Relaxed crystal structures

La2ZnTiO6 (P21/c), relaxed in HSEsol:
{"group": "P2_1/c", "cell": {"a": 5.51, "b": 5.581, "c": 9.549, "beta": 125.19}, "sites": [["La", "4e", 0.2578, 0.0405, 0.7492], ["Zn", "2a", 0, 0, 0], ["Ti", "2d", 0.5, 0, 0.5], ["O", "4e", 0.1773, 0.0212, 0.2591], ["O", "4e", 0.2635, 0.702, 0.0423], ["O", "4e", 0.344, 0.2199, 0.0451]]}
